Relaxed structures: P6/mmm TaB2(0001) on P21/c MoO2(10-1)

13 cells of TaB2(0001) on 4 of MoO2(10-1), with [2-750] along [101]; the film is strained by +1.1% and +0.2% in the plane and −0.3% along its normal. The learned potential PET-MAD placed the film on the substrate, for up to three pairs of terminations. DFT then relaxed up to 6 Å on each side of the interface, with the rest of the substrate held and the rest of the film rigid, and the same atoms of each slab alone.

The interface (104 B, 40 Mo, 80 O and 52 Ta atoms), relaxed in r2SCAN+rVV10:
276
Lattice="0 11.1374 0 -9.7303 -5.5687 0 0 0 38.4" pbc="T T F"
O -7.228 -1.689 6.781
O -7.228 3.88 6.781
O -2.363 3.88 6.781
O -2.363 9.448 6.781
O -6.726 1.195 7.08
O -1.861 1.195 7.08
O -6.726 6.764 7.08
O -1.861 6.764 7.08
Mo -7.285 -0.331 8.1
Mo -2.42 -0.331 8.1
Mo -7.285 5.237 8.1
Mo -2.42 5.237 8.1
Mo -7.229 -2.923 8.246
Mo -7.229 2.646 8.246
Mo -2.364 2.646 8.246
Mo -2.364 8.215 8.246
O -8.385 -4.403 8.972
O -8.385 1.166 8.972
O -3.52 1.166 8.972
O -3.52 6.735 8.972
O -8.429 -1.586 9.136
O -3.564 -1.586 9.136
O -8.429 3.983 9.136
O -3.564 3.983 9.136
O -5.944 -0.245 9.397
O -1.079 -0.244 9.397
O -5.944 5.324 9.397
O -1.079 5.324 9.397
O -5.864 -2.936 9.522
O -5.864 2.633 9.522
O -0.999 2.633 9.522
O -0.999 8.202 9.522
Mo -9.72 -4.528 10.507
Mo -9.72 1.041 10.507
Mo -4.855 1.041 10.507
Mo -4.855 6.609 10.507
Mo -4.906 -1.433 10.628
Mo -4.906 4.136 10.628
Mo -0.041 4.136 10.628
Mo -0.041 9.704 10.628
O -8.761 -3.008 11.486
O -8.761 2.561 11.486
O -3.896 2.561 11.486
O -3.896 8.13 11.486
O -8.648 -0.145 11.646
O -3.783 -0.145 11.646
O -8.648 5.424 11.646
O -3.783 5.424 11.646
O -6.242 1.197 11.825
O -1.377 1.197 11.825
O -6.242 6.765 11.825
O -1.377 6.765 11.825
O -6.33 -1.52 11.983
O -6.33 4.048 11.983
O -1.464 4.048 11.983
O -1.464 9.617 11.983
Mo -7.336 -3.097 12.886
Mo -7.336 2.472 12.886
Mo -2.471 2.472 12.886
Mo -2.471 8.04 12.886
Mo -7.26 0.005 13.049
Mo -2.395 0.005 13.049
Mo -7.26 5.574 13.049
Mo -2.395 5.574 13.049
O -8.293 4.001 13.842
O -8.293 -1.579 13.899
O -3.425 -1.58 13.947
O -3.431 4.003 13.94
O -8.405 -4.272 14.027
O -8.418 1.28 14.006
O -3.538 1.285 14.066
O -3.516 6.846 14.09
O -5.96 -2.962 14.299
O -5.983 2.637 14.307
O -1.101 2.661 14.262
O -1.079 8.211 14.256
O -5.865 -0.104 14.448
O -0.965 -0.048 14.391
O -0.978 5.502 14.435
O -5.861 5.465 14.455
Mo -9.633 3.933 15.248
Mo -4.842 -1.689 15.341
Mo -9.68 -1.631 15.315
Mo -9.726 1.456 15.436
Mo -0.02 1.463 15.425
Mo -4.848 3.909 15.362
Mo -4.934 1.429 15.474
Mo -4.913 6.986 15.51
O -8.681 -0.134 16.23
O -8.452 2.733 16.219
O -8.698 5.505 16.231
O -3.948 -0.137 16.333
O -8.588 -2.869 16.407
O -3.862 5.436 16.446
O -3.749 2.666 16.467
O -3.745 8.245 16.513
O -1.274 9.749 16.629
O -6.175 -1.561 16.834
O -6.129 4.023 16.846
O -1.262 4.139 16.822
O -6.26 1.292 16.925
O -1.393 1.432 16.868
O -6.273 6.855 16.892
O -1.324 6.975 16.908
Mo -2.454 -0.114 17.6
Mo -7.364 -0.315 17.821
Mo -7.38 5.241 17.776
Mo -2.384 5.479 17.778
Mo -2.311 8.613 17.794
Mo -7.319 -2.795 17.888
Mo -7.306 2.735 17.908
Mo -2.438 2.931 17.86
O -8.908 4.004 18.292
O -8.578 1.216 18.351
O -8.534 -4.333 18.7
O -8.854 -1.519 18.719
O -3.754 -1.369 18.767
O -3.679 1.161 18.908
O -4.153 3.833 19.012
O -3.363 7.127 18.958
Ta -4.607 -2.631 20.224
Ta -2.388 -0.506 20.163
Ta -5.346 0.501 20.218
Ta -0.141 1.626 20.217
Ta -6.026 3.492 20.204
Ta -9.054 4.168 20.2
Ta -0.846 4.598 20.197
Ta -6.914 6.465 20.176
Ta -7.553 -1.647 20.306
Ta -8.288 1.289 20.275
Ta -3.828 5.518 20.273
Ta -1.649 7.609 20.273
Ta -3.111 2.557 20.363
B -8.099 -3.454 21.778
B -6.326 -3.004 21.814
B -9.345 -2.189 21.793
B -5.817 -1.262 21.812
B -4.098 -0.87 21.775
B -8.841 -0.444 21.814
B -0.596 -0.053 21.79
B -3.592 0.819 21.844
B -1.837 1.209 21.827
B -6.574 1.718 21.806
B -4.856 2.125 21.826
B -9.574 2.542 21.831
B -1.35 2.947 21.835
B -7.83 2.979 21.835
B -2.589 4.275 21.847
B -7.338 4.68 21.795
B -5.597 5.131 21.799
B -8.591 5.945 21.775
B -2.105 5.945 21.822
B -0.343 6.386 21.784
B -5.103 6.827 21.807
B -3.349 7.28 21.848
B -2.849 8.96 21.783
B -1.09 9.381 21.789
B -7.076 0.004 21.852
B -4.349 3.834 21.891
Ta -4.585 -2.591 23.456
Ta -7.592 -1.742 23.467
Ta -2.351 -0.47 23.485
Ta -5.333 0.413 23.465
Ta -8.341 1.261 23.493
Ta -0.095 1.685 23.47
Ta -3.093 2.54 23.492
Ta -6.091 3.409 23.48
Ta -9.085 4.259 23.5
Ta -0.837 4.681 23.466
Ta -3.843 5.546 23.486
Ta -6.846 6.397 23.471
Ta -1.597 7.678 23.465
B -8.084 -3.454 25.112
B -6.338 -3.025 25.112
B -9.332 -2.169 25.112
B -5.839 -1.312 25.112
B -4.093 -0.884 25.112
B -8.833 -0.455 25.112
B -7.086 -0.027 25.112
B -0.6 -0.027 25.112
B -3.594 0.83 25.112
B -1.847 1.258 25.112
B -6.587 1.687 25.112
B -4.841 2.115 25.112
B -9.581 2.543 25.112
B -7.835 2.972 25.112
B -1.348 2.972 25.112
B -4.342 3.828 25.112
B -2.595 4.257 25.112
B -7.336 4.685 25.112
B -5.589 5.113 25.112
B -8.583 5.97 25.112
B -2.096 5.97 25.112
B -0.35 6.399 25.112
B -5.09 6.827 25.112
B -3.344 7.255 25.112
B -2.845 8.969 25.112
B -1.099 9.397 25.112
Ta -4.591 -2.597 26.762
Ta -7.585 -1.74 26.762
Ta -2.346 -0.455 26.762
Ta -5.34 0.402 26.762
Ta -8.334 1.258 26.762
Ta -0.101 1.687 26.762
Ta -3.095 2.543 26.762
Ta -6.088 3.4 26.762
Ta -9.082 4.257 26.762
Ta -0.849 4.685 26.762
Ta -3.843 5.542 26.762
Ta -6.837 6.399 26.762
Ta -1.597 7.684 26.762
B -8.086 -3.454 28.394
B -6.338 -3.026 28.394
B -9.332 -2.169 28.394
B -5.84 -1.313 28.394
B -4.093 -0.884 28.394
B -8.834 -0.456 28.394
B -7.087 -0.027 28.394
B -0.601 -0.027 28.394
B -3.595 0.829 28.394
B -1.847 1.258 28.394
B -6.589 1.686 28.394
B -4.841 2.115 28.394
B -9.583 2.543 28.394
B -7.835 2.971 28.394
B -1.349 2.971 28.394
B -4.343 3.828 28.394
B -2.596 4.256 28.394
B -7.337 4.684 28.394
B -5.59 5.113 28.394
B -8.584 5.97 28.394
B -2.098 5.97 28.394
B -0.35 6.398 28.394
B -5.092 6.826 28.394
B -3.344 7.255 28.394
B -2.846 8.968 28.394
B -1.099 9.397 28.394
Ta -4.592 -2.6 30.021
Ta -7.586 -1.743 30.021
Ta -2.346 -0.458 30.021
Ta -5.34 0.399 30.021
Ta -8.334 1.256 30.021
Ta -0.101 1.684 30.021
Ta -3.095 2.541 30.021
Ta -6.089 3.397 30.021
Ta -9.083 4.254 30.021
Ta -0.849 4.682 30.021
Ta -3.843 5.539 30.021
Ta -6.837 6.396 30.021
Ta -1.598 7.681 30.021
B -8.085 -3.457 31.64
B -6.336 -3.027 31.639
B -9.33 -2.171 31.639
B -5.84 -1.315 31.64
B -4.09 -0.886 31.639
B -8.833 -0.458 31.64
B -7.084 -0.029 31.639
B -0.6 -0.03 31.64
B -3.594 0.827 31.64
B -1.845 1.256 31.639
B -6.588 1.684 31.64
B -4.839 2.113 31.639
B -9.582 2.54 31.64
B -7.833 2.97 31.639
B -1.349 2.969 31.64
B -4.343 3.825 31.64
B -2.593 4.255 31.639
B -7.337 4.682 31.64
B -5.587 5.111 31.639
B -8.581 5.968 31.639
B -2.097 5.967 31.64
B -0.348 6.396 31.639
B -5.091 6.824 31.64
B -3.342 7.253 31.639
B -2.845 8.966 31.64
B -1.097 9.395 31.639

The strained slab of P6/mmm TaB2(0001) alone (104 B and 52 Ta atoms), relaxed in r2SCAN+rVV10:
156
Lattice="0 11.1374 0 -9.7303 -5.5687 0 0 0 25.6" pbc="T T F"
Ta -4.584 -2.611 7.163
Ta -7.577 -1.754 7.163
Ta -2.338 -0.469 7.163
Ta -5.332 0.387 7.163
Ta -8.326 1.244 7.163
Ta -0.093 1.672 7.163
Ta -3.087 2.529 7.163
Ta -6.081 3.386 7.163
Ta -9.075 4.243 7.163
Ta -0.841 4.671 7.163
Ta -3.835 5.528 7.163
Ta -6.829 6.384 7.163
Ta -1.59 7.67 7.163
B -8.079 -3.468 8.657
B -6.328 -3.039 8.656
B -9.322 -2.183 8.656
B -5.833 -1.327 8.657
B -4.082 -0.897 8.656
B -8.828 -0.47 8.657
B -7.076 -0.041 8.656
B -0.594 -0.042 8.657
B -3.588 0.815 8.657
B -1.837 1.244 8.656
B -6.582 1.672 8.657
B -4.831 2.101 8.656
B -9.576 2.529 8.657
B -7.825 2.958 8.656
B -1.343 2.957 8.657
B -4.337 3.814 8.657
B -2.585 4.243 8.656
B -7.33 4.67 8.657
B -5.579 5.1 8.656
B -8.573 5.956 8.656
B -2.091 5.955 8.657
B -0.34 6.385 8.656
B -5.085 6.812 8.657
B -3.334 7.241 8.656
B -2.84 8.954 8.657
B -1.088 9.383 8.656
Ta -4.584 -2.611 10.324
Ta -7.577 -1.754 10.324
Ta -2.338 -0.469 10.324
Ta -5.332 0.387 10.324
Ta -8.326 1.244 10.324
Ta -0.093 1.672 10.324
Ta -3.087 2.529 10.324
Ta -6.08 3.386 10.324
Ta -9.075 4.243 10.324
Ta -0.841 4.671 10.324
Ta -3.835 5.528 10.324
Ta -6.829 6.384 10.324
Ta -1.59 7.669 10.324
B -8.077 -3.468 11.967
B -6.33 -3.04 11.967
B -9.324 -2.183 11.967
B -5.831 -1.326 11.967
B -4.085 -0.898 11.967
B -8.825 -0.469 11.967
B -7.079 -0.041 11.967
B -0.592 -0.041 11.967
B -3.586 0.816 11.967
B -1.839 1.244 11.967
B -6.58 1.672 11.967
B -4.833 2.101 11.967
B -9.573 2.529 11.967
B -7.827 2.957 11.967
B -1.34 2.957 11.967
B -4.334 3.814 11.967
B -2.588 4.242 11.967
B -7.328 4.671 11.967
B -5.582 5.099 11.967
B -8.576 5.956 11.967
B -2.089 5.956 11.967
B -0.342 6.384 11.967
B -5.083 6.813 11.967
B -3.336 7.241 11.967
B -2.837 8.954 11.967
B -1.091 9.383 11.967
Ta -4.584 -2.611 13.617
Ta -7.578 -1.754 13.617
Ta -2.338 -0.469 13.617
Ta -5.332 0.387 13.617
Ta -8.326 1.244 13.617
Ta -0.093 1.672 13.617
Ta -3.087 2.529 13.617
Ta -6.081 3.386 13.617
Ta -9.075 4.242 13.617
Ta -0.841 4.671 13.617
Ta -3.835 5.528 13.617
Ta -6.829 6.384 13.617
Ta -1.59 7.669 13.617
B -8.078 -3.469 15.25
B -6.33 -3.04 15.25
B -9.324 -2.183 15.25
B -5.832 -1.327 15.25
B -4.085 -0.898 15.25
B -8.826 -0.47 15.25
B -7.079 -0.041 15.25
B -0.593 -0.042 15.25
B -3.587 0.815 15.25
B -1.84 1.244 15.25
B -6.581 1.672 15.25
B -4.833 2.1 15.25
B -9.575 2.528 15.25
B -7.827 2.957 15.25
B -1.341 2.957 15.25
B -4.335 3.813 15.25
B -2.588 4.242 15.25
B -7.329 4.67 15.25
B -5.582 5.099 15.25
B -8.576 5.956 15.25
B -2.09 5.955 15.25
B -0.343 6.384 15.25
B -5.084 6.812 15.25
B -3.337 7.241 15.25
B -2.838 8.954 15.25
B -1.091 9.382 15.25
Ta -4.584 -2.614 16.877
Ta -7.578 -1.757 16.877
Ta -2.338 -0.472 16.877
Ta -5.332 0.385 16.877
Ta -8.326 1.241 16.877
Ta -0.093 1.67 16.877
Ta -3.087 2.526 16.877
Ta -6.081 3.383 16.877
Ta -9.075 4.24 16.877
Ta -0.841 4.668 16.877
Ta -3.836 5.525 16.877
Ta -6.829 6.382 16.877
Ta -1.59 7.667 16.877
B -8.077 -3.471 18.495
B -6.328 -3.042 18.495
B -9.322 -2.185 18.495
B -5.832 -1.329 18.495
B -4.083 -0.9 18.495
B -8.826 -0.472 18.495
B -7.077 -0.043 18.495
B -0.592 -0.044 18.495
B -3.586 0.813 18.495
B -1.837 1.242 18.495
B -6.58 1.669 18.495
B -4.831 2.099 18.495
B -9.574 2.526 18.495
B -7.825 2.955 18.495
B -1.341 2.954 18.495
B -4.335 3.811 18.495
B -2.586 4.24 18.495
B -7.329 4.668 18.495
B -5.58 5.097 18.495
B -8.574 5.954 18.495
B -2.089 5.953 18.495
B -0.34 6.382 18.495
B -5.083 6.81 18.495
B -3.334 7.239 18.495
B -2.838 8.951 18.495
B -1.089 9.381 18.495
